Relaxed crystal structures

ThCo2Be2 (I4/mmm), relaxed in r2SCAN:
{"group": "I4/mmm", "cell": {"a": 3.971, "c": 8.705}, "sites": [["Th", "2a", 0, 0, 0], ["Co", "4d", 0, 0.5, 0.25], ["Be", "4e", 0, 0, 0.3573]]}

CaCo2B2 (I4/mmm), relaxed in PBE:
{"group": "I4/mmm", "cell": {"a": 3.584, "c": 9.785}, "sites": [["Ca", "2a", 0, 0, 0], ["Co", "4d", 0, 0.5, 0.25], ["B", "4e", 0, 0, 0.3319]]}
